Relaxed structures from a DFT study of Ta(NMe2)5 adsorbed on AlN(0001), with NH2 on three in four of the top Al atoms and NH3 on the rest

They can include metastable forms and reference structures, such as a clean host or a free molecule. Learned potentials proposed many of the starting structures, and made any amorphous part.

A slab (Al48C10H66N65Ta), relaxed in r2SCAN+rVV10 with the first 57 atoms held:
190
Lattice="10.7517 0 0 -5.3759 9.3113 0 0 0 36" pbc="T T F"
H 1.787 0.009 5
H -0.886 1.552 5
H 1.786 3.095 5
H 7.163 3.113 5
H 4.49 4.656 5
H 1.787 6.216 5
H 7.163 6.199 5
H -0.885 7.759 5
H 1.787 9.303 5
N 7.169 0.002 6.022
N 4.48 1.552 6.023
N 9.854 1.552 6.022
N 1.793 3.106 6.022
N 7.169 3.103 6.022
N -0.896 4.656 6.023
N 4.478 4.656 6.022
N -3.583 6.209 6.023
N 1.793 6.206 6.022
N -0.897 7.76 6.023
N 4.48 7.759 6.023
N -3.583 9.31 6.023
Al 3.621 0.063 6.587
Al 0.896 1.552 6.617
Al 6.199 1.552 6.587
Al 3.62 3.041 6.587
Al -1.755 3.167 6.587
Al 0.823 4.656 6.587
Al 6.272 4.656 6.617
Al -1.755 6.144 6.587
Al 3.62 6.271 6.587
Al 0.896 7.76 6.617
Al 6.199 7.759 6.587
Al 3.621 9.248 6.587
N 3.584 0 8.482
N 8.96 0 8.482
N 0.896 1.552 8.482
N 6.272 1.552 8.482
N -1.792 3.104 8.482
N 3.584 3.104 8.482
N 0.896 4.656 8.482
N 6.272 4.656 8.482
N -1.792 6.207 8.482
N 3.584 6.207 8.482
N -4.48 7.759 8.482
N 0.896 7.759 8.482
Al 1.792 0 9.07
Al 7.168 0 9.07
Al -0.896 1.552 9.07
Al 4.48 1.552 9.07
Al 1.792 3.104 9.07
Al 7.168 3.104 9.07
Al -0.896 4.656 9.07
Al 4.48 4.656 9.07
Al -3.584 6.207 9.07
Al 1.792 6.207 9.07
Al -0.896 7.759 9.07
Al 4.48 7.759 9.07
N 1.792 0.005 10.948
N -0.889 1.552 10.947
N 7.165 3.109 10.948
N 7.164 6.203 10.948
N -0.891 7.757 10.948
N 1.789 9.306 10.947
N 4.479 1.553 10.957
N 1.79 3.103 10.954
N -0.894 4.657 10.957
N 4.483 4.654 10.954
N 1.793 6.21 10.954
N 4.481 7.757 10.957
Al 8.957 0.004 11.554
Al 0.898 1.553 11.581
Al 6.278 1.552 11.556
Al 3.581 3.107 11.571
Al 8.957 3.099 11.556
Al 0.901 4.657 11.57
Al 6.27 4.656 11.584
Al -1.797 6.212 11.56
Al 3.584 6.201 11.571
Al -4.472 7.761 11.558
Al 0.896 7.757 11.583
Al -1.792 9.304 11.559
N 8.958 0.006 13.428
N 6.28 1.551 13.433
N 8.956 3.099 13.432
N -1.802 6.211 13.439
N -4.469 7.767 13.436
N -1.787 9.3 13.438
N 0.899 1.555 13.461
N 3.579 3.099 13.46
N 0.896 4.663 13.459
N 6.269 4.657 13.464
N 3.591 6.203 13.461
N 0.896 7.754 13.463
Al 4.489 1.542 13.979
Al -0.907 4.654 13.977
Al 4.487 7.771 13.972
Al 1.801 0.009 14.068
Al 7.17 0 14.066
Al 9.853 1.551 14.067
Al 1.782 3.106 14.089
Al 7.171 3.102 14.072
Al 4.484 4.644 14.094
Al 1.799 6.214 14.091
Al 7.159 6.21 14.074
Al -0.892 7.749 14.076
N 1.88 0.083 15.93
N 4.529 1.457 15.918
N 9.889 1.49 15.927
N 1.656 3.148 15.934
N 7.206 3.157 15.932
N 4.516 4.51 15.941
N -1 4.663 15.915
N 7.053 6.239 15.935
N 1.893 6.302 15.936
N -0.869 7.644 15.939
N 4.549 7.849 15.905
N 1.737 9.303 15.927
H 5.374 0.922 16.195
H 3.666 0.983 16.233
H -0.064 2.054 16.224
H 6.319 3.56 16.239
H -1.885 4.196 16.193
H -0.98 5.648 16.231
H 5.391 7.335 16.221
H 1.823 8.326 16.215
H 4.591 8.849 16.185
H 1.079 0.569 16.32
H 4.589 2.403 16.3
H -0.209 4.14 16.295
H 7.026 5.304 16.329
H 3.704 7.43 16.295
H -0.045 8.085 16.334
H 7.901 0.443 16.378
H 9.104 1.929 16.395
H 7.226 2.253 16.388
H 1.776 4.037 16.398
H 3.679 4.188 16.406
H 2.608 5.766 16.406
H -2.896 6.66 16.39
H -1.635 8.137 16.386
H -3.548 8.479 16.365
H 2.026 2.412 16.52
H 4.973 5.203 16.518
H 1.073 6.352 16.525
H 3.844 6.406 18.336
H 7.052 1.182 18.417
H -0.052 2.923 18.387
H 0.947 1.47 18.547
H 2.838 7.866 18.473
H -3.242 8.202 18.499
H 8.481 2.148 18.837
H 6.072 7.222 18.836
C 3.229 7.01 19.026
C 0.546 2.325 19.093
C 7.624 1.617 19.25
H 2.378 6.372 19.318
C -3.842 7.741 19.299
H 1.388 2.964 19.41
H 6.964 2.35 19.739
H 0.978 8.693 19.728
H -3.195 6.996 19.786
H 2.777 0.656 19.883
N 8.049 0.585 20.175
N -0.241 1.89 20.219
H 5.132 5.646 20.242
N 3.992 7.438 20.168
N -4.301 8.744 20.237
H -1.372 3.687 20.286
C 1.512 9.123 20.588
Ta 9.928 0.007 20.72
C 2.218 0.197 20.712
C -0.775 3.03 20.936
C 4.515 6.292 20.885
H 6.168 0.455 21.119
H -2.454 8.853 21.247
H 3.693 5.671 21.274
H 1.799 8.309 21.254
H 1.904 0.99 21.392
H 0.04 3.642 21.353
H 5.131 6.603 21.73
H -1.414 2.713 21.762
N 4.511 9.305 22.701
H 7.997 0.9 22.868
H -4.36 8.396 22.932
C 8.79 0.505 23.502
C 5.573 8.78 23.539
H 2.987 9.026 24.136
H 0.596 0.249 24.203
H 9.132 1.311 24.167
H 5.204 7.964 24.175

A slab (Al48C10H66N65Ta), relaxed in r2SCAN+rVV10 with the first 57 atoms held:
190
Lattice="10.7517 0 0 -5.3759 9.3113 0 0 0 36" pbc="T T F"
H 1.787 0.009 5
H -0.886 1.552 5
H 1.786 3.095 5
H 7.163 3.113 5
H 4.49 4.656 5
H 1.787 6.216 5
H 7.163 6.199 5
H -0.885 7.759 5
H 1.787 9.303 5
N 7.169 0.002 6.022
N 4.48 1.552 6.023
N 9.854 1.552 6.022
N 1.793 3.106 6.022
N 7.169 3.103 6.022
N -0.896 4.656 6.023
N 4.478 4.656 6.022
N -3.583 6.209 6.023
N 1.793 6.206 6.022
N -0.897 7.76 6.023
N 4.48 7.759 6.023
N -3.583 9.31 6.023
Al 3.621 0.063 6.587
Al 0.896 1.552 6.617
Al 6.199 1.552 6.587
Al 3.62 3.041 6.587
Al -1.755 3.167 6.587
Al 0.823 4.656 6.587
Al 6.272 4.656 6.617
Al -1.755 6.144 6.587
Al 3.62 6.271 6.587
Al 0.896 7.76 6.617
Al 6.199 7.759 6.587
Al 3.621 9.248 6.587
N 3.584 0 8.482
N 8.96 0 8.482
N 0.896 1.552 8.482
N 6.272 1.552 8.482
N -1.792 3.104 8.482
N 3.584 3.104 8.482
N 0.896 4.656 8.482
N 6.272 4.656 8.482
N -1.792 6.207 8.482
N 3.584 6.207 8.482
N -4.48 7.759 8.482
N 0.896 7.759 8.482
Al 1.792 0 9.07
Al 7.168 0 9.07
Al -0.896 1.552 9.07
Al 4.48 1.552 9.07
Al 1.792 3.104 9.07
Al 7.168 3.104 9.07
Al -0.896 4.656 9.07
Al 4.48 4.656 9.07
Al -3.584 6.207 9.07
Al 1.792 6.207 9.07
Al -0.896 7.759 9.07
Al 4.48 7.759 9.07
N 1.791 0.008 10.945
N 7.162 6.203 10.946
N -0.89 7.757 10.946
N 7.163 -0.001 10.952
N -0.894 1.549 10.952
N 4.48 1.554 10.958
N 1.786 3.104 10.951
N 7.168 3.109 10.951
N -0.895 4.655 10.958
N 4.483 4.652 10.951
N 1.794 6.213 10.951
N 4.478 7.759 10.957
Al 8.953 0.003 11.566
Al 0.895 1.554 11.58
Al 6.277 1.557 11.567
Al 3.575 3.107 11.566
Al 8.959 3.098 11.567
Al 0.902 4.662 11.567
Al 6.271 4.654 11.583
Al -1.798 6.212 11.553
Al 3.585 6.199 11.567
Al -4.474 7.763 11.552
Al 0.897 7.76 11.582
Al -1.793 9.305 11.553
N -1.804 6.212 13.427
N -4.471 7.769 13.426
N -1.79 9.299 13.429
N 3.571 9.307 13.45
N 0.895 1.556 13.458
N 6.273 1.566 13.452
N -1.785 3.097 13.452
N 3.563 3.099 13.451
N 0.9 4.677 13.452
N 6.27 4.655 13.462
N 3.597 6.194 13.452
N 0.897 7.759 13.461
Al 4.473 1.546 13.971
Al -0.9 4.665 13.972
Al 4.489 7.759 13.97
Al 1.799 0.006 14.061
Al 7.152 0.007 14.088
Al 9.857 1.538 14.081
Al 1.767 3.112 14.083
Al 7.178 3.114 14.093
Al 4.484 4.632 14.083
Al 1.809 6.226 14.087
Al 7.159 6.215 14.06
Al -0.897 7.749 14.064
N 1.868 0.11 15.921
N 6.997 0.054 15.93
N 9.88 1.377 15.924
N 4.414 1.467 15.904
N 1.578 3.164 15.923
N 7.289 3.222 15.94
N 4.529 4.442 15.925
N -0.941 4.746 15.905
N 7.046 6.234 15.922
N 1.95 6.361 15.931
N -0.853 7.633 15.925
N 4.59 7.75 15.901
H 1.014 0.566 16.239
H 5.198 0.88 16.216
H 3.505 1.029 16.17
H -1.839 4.353 16.217
H 7.069 5.264 16.236
H -0.872 5.749 16.18
H 5.428 7.193 16.176
H -0.029 8.14 16.246
H 4.696 8.725 16.213
H 4.511 2.416 16.276
H -0.164 4.189 16.27
H 3.724 7.356 16.276
H 7.164 0.911 16.436
H 9.031 1.105 16.396
H 7.936 2.636 16.446
H 1.783 4.027 16.407
H 3.672 4.185 16.395
H 2.598 5.745 16.402
H -2.91 6.657 16.386
H -1.62 8.093 16.4
H -3.513 8.532 16.405
H -0.379 2.081 16.457
H 1.869 2.386 16.499
H 6.426 3.327 16.46
H 5.032 5.104 16.5
H 1.128 6.48 16.509
H 1.969 8.574 16.456
H 9.081 0.073 18.416
H 0.317 2.396 18.416
H 5.906 5.455 18.415
H 2.785 7.865 18.359
H -2.016 9.112 18.415
H -2.905 7.582 18.542
H 1.743 1.441 18.85
H 4.411 6.296 18.864
C 3.081 8.71 19.005
C -2.308 8.304 19.104
C 0.906 2.004 19.259
C 5.271 5.759 19.26
H 2.148 9.237 19.267
H -1.377 7.808 19.422
H 9.064 2.208 19.566
H 4.917 4.835 19.742
H -2.929 5.55 19.748
H 1.299 2.881 19.798
N 0.087 1.174 20.119
N 6.018 6.587 20.185
N 3.787 8.259 20.176
N -3.054 8.809 20.23
H 2.651 6.472 20.345
H 3.483 1.272 20.358
C 9.63 1.907 20.462
C 7.208 5.861 20.605
Ta 5.736 8.544 20.695
C 2.968 7.342 20.942
C 3.121 0.442 20.985
H -0.87 2.832 21.001
H 8.974 1.308 21.094
H 6.925 4.944 21.144
H -2.925 6.47 21.264
H 2.052 7.841 21.294
H -1.367 9.259 21.408
H 2.55 0.874 21.808
H 3.505 6.967 21.814
N 5.705 8.582 22.675
H 0.178 1.361 22.829
H 5.854 6.499 22.911
C 0.226 0.481 23.468
C 5.791 7.403 23.516
H 10.078 0.462 24.099
H 1.093 0.588 24.135
H 4.909 7.32 24.166
H -4.076 7.445 24.166

A slab (Al48C10H66N65Ta), relaxed in r2SCAN+rVV10 with the first 57 atoms held:
190
Lattice="10.7517 0 0 -5.3759 9.3113 0 0 0 36" pbc="T T F"
H 1.787 0.009 5
H -0.886 1.552 5
H 1.786 3.095 5
H 7.163 3.113 5
H 4.49 4.656 5
H 1.787 6.216 5
H 7.163 6.199 5
H -0.885 7.759 5
H 1.787 9.303 5
N 7.169 0.002 6.022
N 4.48 1.552 6.023
N 9.854 1.552 6.022
N 1.793 3.106 6.022
N 7.169 3.103 6.022
N -0.896 4.656 6.023
N 4.478 4.656 6.022
N -3.583 6.209 6.023
N 1.793 6.206 6.022
N -0.897 7.76 6.023
N 4.48 7.759 6.023
N -3.583 9.31 6.023
Al 3.621 0.063 6.587
Al 0.896 1.552 6.617
Al 6.199 1.552 6.587
Al 3.62 3.041 6.587
Al -1.755 3.167 6.587
Al 0.823 4.656 6.587
Al 6.272 4.656 6.617
Al -1.755 6.144 6.587
Al 3.62 6.271 6.587
Al 0.896 7.76 6.617
Al 6.199 7.759 6.587
Al 3.621 9.248 6.587
N 3.584 0 8.482
N 8.96 0 8.482
N 0.896 1.552 8.482
N 6.272 1.552 8.482
N -1.792 3.104 8.482
N 3.584 3.104 8.482
N 0.896 4.656 8.482
N 6.272 4.656 8.482
N -1.792 6.207 8.482
N 3.584 6.207 8.482
N -4.48 7.759 8.482
N 0.896 7.759 8.482
Al 1.792 0 9.07
Al 7.168 0 9.07
Al -0.896 1.552 9.07
Al 4.48 1.552 9.07
Al 1.792 3.104 9.07
Al 7.168 3.104 9.07
Al -0.896 4.656 9.07
Al 4.48 4.656 9.07
Al -3.584 6.207 9.07
Al 1.792 6.207 9.07
Al -0.896 7.759 9.07
Al 4.48 7.759 9.07
N 1.791 0.007 10.945
N 7.163 6.203 10.945
N -0.888 7.757 10.946
N -0.892 1.549 10.951
N 4.481 1.554 10.958
N 1.787 3.103 10.951
N 7.17 3.108 10.951
N -0.893 4.654 10.958
N 4.483 4.651 10.951
N 1.794 6.212 10.951
N 4.478 7.758 10.957
N 1.787 9.31 10.951
Al 8.954 0.003 11.564
Al 0.897 1.554 11.583
Al 6.279 1.556 11.567
Al 3.576 3.107 11.567
Al 8.961 3.097 11.566
Al 0.904 4.661 11.569
Al 6.271 4.654 11.581
Al -1.797 6.212 11.553
Al 3.586 6.198 11.567
Al -4.473 7.763 11.552
Al 0.899 7.759 11.582
Al -1.792 9.304 11.552
N -1.803 6.212 13.428
N -4.468 7.769 13.426
N -1.788 9.298 13.427
N 3.572 9.307 13.447
N 0.898 1.554 13.462
N 6.276 1.564 13.452
N -1.781 3.096 13.45
N 3.565 3.099 13.453
N 0.904 4.675 13.455
N 6.271 4.654 13.459
N 3.599 6.192 13.453
N 0.9 7.758 13.461
Al 4.475 1.543 13.969
Al -0.898 4.665 13.97
Al 4.491 7.759 13.966
Al 1.803 0.004 14.063
Al 7.156 0.004 14.088
Al 9.858 1.536 14.084
Al 1.77 3.11 14.089
Al 7.181 3.114 14.088
Al 4.487 4.63 14.085
Al 1.812 6.225 14.089
Al 7.159 6.213 14.06
Al -0.895 7.75 14.062
N 1.883 0.095 15.926
N 7.01 0.066 15.933
N 9.908 1.384 15.926
N 4.421 1.464 15.898
N 1.587 3.167 15.935
N 7.307 3.224 15.93
N 4.544 4.441 15.928
N -0.933 4.761 15.901
N 7.035 6.23 15.919
N 1.956 6.364 15.932
N -0.839 7.637 15.922
N 4.581 7.765 15.893
H 1.035 0.558 16.249
H 5.213 0.888 16.211
H 3.52 1.017 16.174
H -1.832 4.375 16.218
H 7.071 5.263 16.241
H -0.86 5.769 16.164
H 5.41 7.199 16.174
H -0.015 8.147 16.237
H 4.694 8.741 16.198
H 4.512 2.415 16.266
H -0.158 4.204 16.273
H 3.709 7.377 16.263
H 7.197 0.942 16.399
H 9.08 1.141 16.449
H -0.302 2.076 16.429
H 7.979 2.659 16.428
H 1.796 4.04 16.399
H 3.691 4.204 16.414
H 2.609 5.757 16.409
H -2.939 6.671 16.395
H -1.605 8.092 16.406
H -3.517 8.507 16.392
H 1.907 2.402 16.515
H 6.454 3.306 16.467
H 5.076 5.089 16.493
H 1.139 6.492 16.514
H 1.994 8.604 16.476
H -1.069 3.052 18.234
H 4.338 6.2 18.276
H 6.11 1.614 18.383
H 5.255 3.171 18.38
H -1.918 6.076 18.422
H -2.755 7.639 18.476
H 8.214 2.247 18.816
H 5.866 6.936 18.778
C 5.53 2.318 19.003
C 9.132 2.738 19.133
C 4.949 6.483 19.146
C -2.188 6.907 19.074
H 4.606 1.785 19.286
H 3.435 4.362 19.339
H -0.113 4.851 19.369
H -1.261 7.415 19.386
H -0.984 1.997 19.642
H 4.372 7.242 19.696
N -1.9 3.875 19.987
N 5.224 5.323 19.974
N 6.274 2.751 20.159
N -2.954 6.446 20.206
C -0.639 4.538 20.285
C 3.961 4.66 20.261
H 7.257 0.88 20.392
H -3.945 8.308 20.457
Ta 7.034 4.596 20.587
H 0.035 3.85 20.816
H 3.286 5.341 20.801
H 4.113 3.768 20.868
H -0.795 5.419 20.906
C 6.66 1.607 20.965
C -3.358 7.572 21.028
H 5.77 1.073 21.331
H -2.476 8.1 21.422
H 7.25 1.917 21.828
H -3.965 7.244 21.873
N 7.023 4.576 22.562
H 4.983 5.047 22.747
H -1.691 4.1 22.753
C 8.194 4.318 23.376
C 5.847 4.822 23.372
H 8.028 3.457 24.04
H 5.605 3.949 23.994
H -2.319 5.183 24.011
H 6.008 5.674 24.048

A slab (Al48C10H66N65Ta), relaxed in r2SCAN+rVV10 with the first 57 atoms held:
190
Lattice="10.7517 0 0 -5.3759 9.3113 0 0 0 36" pbc="T T F"
H 1.787 0.009 5
H -0.886 1.552 5
H 1.786 3.095 5
H 7.163 3.113 5
H 4.49 4.656 5
H 1.787 6.216 5
H 7.163 6.199 5
H -0.885 7.759 5
H 1.787 9.303 5
N 7.169 0.002 6.022
N 4.48 1.552 6.023
N 9.854 1.552 6.022
N 1.793 3.106 6.022
N 7.169 3.103 6.022
N -0.896 4.656 6.023
N 4.478 4.656 6.022
N -3.583 6.209 6.023
N 1.793 6.206 6.022
N -0.897 7.76 6.023
N 4.48 7.759 6.023
N -3.583 9.31 6.023
Al 3.621 0.063 6.587
Al 0.896 1.552 6.617
Al 6.199 1.552 6.587
Al 3.62 3.041 6.587
Al -1.755 3.167 6.587
Al 0.823 4.656 6.587
Al 6.272 4.656 6.617
Al -1.755 6.144 6.587
Al 3.62 6.271 6.587
Al 0.896 7.76 6.617
Al 6.199 7.759 6.587
Al 3.621 9.248 6.587
N 3.584 0 8.482
N 8.96 0 8.482
N 0.896 1.552 8.482
N 6.272 1.552 8.482
N -1.792 3.104 8.482
N 3.584 3.104 8.482
N 0.896 4.656 8.482
N 6.272 4.656 8.482
N -1.792 6.207 8.482
N 3.584 6.207 8.482
N -4.48 7.759 8.482
N 0.896 7.759 8.482
Al 1.792 0 9.07
Al 7.168 0 9.07
Al -0.896 1.552 9.07
Al 4.48 1.552 9.07
Al 1.792 3.104 9.07
Al 7.168 3.104 9.07
Al -0.896 4.656 9.07
Al 4.48 4.656 9.07
Al -3.584 6.207 9.07
Al 1.792 6.207 9.07
Al -0.896 7.759 9.07
Al 4.48 7.759 9.07
N 1.791 0.007 10.945
N 7.163 6.202 10.945
N -0.889 7.756 10.946
N -0.893 1.549 10.951
N 4.481 1.553 10.958
N 1.787 3.103 10.951
N 7.169 3.108 10.952
N -0.895 4.654 10.959
N 4.484 4.652 10.951
N 1.793 6.212 10.951
N 4.478 7.759 10.958
N 1.788 9.309 10.952
Al 8.953 0.004 11.567
Al 0.895 1.553 11.582
Al 6.279 1.555 11.568
Al 3.576 3.106 11.565
Al 8.96 3.096 11.568
Al 0.903 4.661 11.567
Al 6.271 4.654 11.583
Al -1.798 6.212 11.554
Al 3.585 6.199 11.565
Al -4.473 7.761 11.55
Al 0.898 7.759 11.584
Al -1.792 9.304 11.552
N 3.565 3.098 13.449
N -1.804 6.213 13.43
N 3.597 6.193 13.449
N -4.468 7.766 13.424
N -1.788 9.298 13.427
N 0.895 1.553 13.46
N 6.276 1.563 13.453
N -1.783 3.095 13.453
N 0.902 4.674 13.452
N 6.27 4.654 13.463
N 0.898 7.758 13.464
N 3.572 9.309 13.452
Al 4.475 1.544 13.967
Al -0.899 4.665 13.969
Al 4.491 7.758 13.962
Al 1.801 0.002 14.058
Al 7.155 0.004 14.093
Al 9.858 1.538 14.092
Al 1.77 3.109 14.083
Al 7.179 3.112 14.091
Al 4.483 4.632 14.083
Al 1.811 6.223 14.086
Al 7.16 6.213 14.065
Al -0.897 7.75 14.067
N 1.876 0.092 15.917
N 7.005 0.06 15.938
N 9.893 1.387 15.938
N 4.416 1.47 15.898
N 1.587 3.159 15.924
N 7.291 3.218 15.936
N 4.525 4.447 15.923
N -0.939 4.75 15.899
N 7.04 6.227 15.928
N 1.942 6.362 15.928
N -0.849 7.641 15.931
N 4.586 7.751 15.889
H 1.033 0.562 16.241
H 5.206 0.896 16.218
H 3.512 1.02 16.16
H -1.835 4.36 16.215
H 7.066 5.256 16.237
H -0.867 5.753 16.177
H 5.418 7.19 16.169
H -0.027 8.156 16.244
H 4.69 8.723 16.207
H 4.496 2.424 16.264
H -0.163 4.193 16.267
H 3.716 7.352 16.25
H 7.178 0.928 16.422
H 9.062 1.114 16.44
H 7.951 2.646 16.44
H 1.781 4.029 16.401
H 3.671 4.199 16.403
H 2.578 5.753 16.424
H -2.926 6.654 16.407
H -1.617 8.1 16.406
H -3.522 8.509 16.393
H -0.339 2.081 16.461
H 1.891 2.393 16.509
H 6.433 3.316 16.462
H 5.049 5.093 16.499
H 1.118 6.51 16.495
H 1.983 8.59 16.476
H 2.858 1.017 18.309
H 3.167 7.238 18.281
H 0.865 4.967 18.429
H 5.202 3.251 18.509
H -0.07 3.46 18.474
H 6.165 4.739 18.563
H 4.534 6.252 18.83
H 1.481 1.965 18.887
C 0.26 4.327 19.072
C 2.348 1.392 19.207
C 5.791 3.893 19.164
C 3.683 6.841 19.166
H -0.653 4.881 19.346
H 1.1 7.173 19.274
H 4.922 1.054 19.396
H 6.681 3.331 19.492
H 4.062 7.711 19.724
H 1.994 0.505 19.754
N 3.24 2.194 20.026
N 2.769 6.051 19.97
N 1.008 3.914 20.234
C 1.58 6.856 20.213
C 4.421 1.393 20.316
N 5 4.341 20.285
H -0.146 2.152 20.512
H 6.148 6.109 20.549
Ta 3 4.129 20.634
H 0.847 6.31 20.804
H 1.85 7.776 20.754
H 4.136 0.487 20.871
H 5.141 1.952 20.911
C 0.196 3.041 21.062
C 5.783 5.239 21.115
H -0.705 3.568 21.413
H 6.669 4.722 21.516
H 0.755 2.7 21.935
H 5.194 5.609 21.956
N 2.967 4.151 22.607
H 3.797 2.234 22.829
H 2.133 6.073 22.75
C 3.439 3.063 23.439
C 2.454 5.254 23.393
H 1.597 4.939 24.004
H 2.635 2.686 24.087
H 4.262 3.392 24.09
H 3.223 5.641 24.077
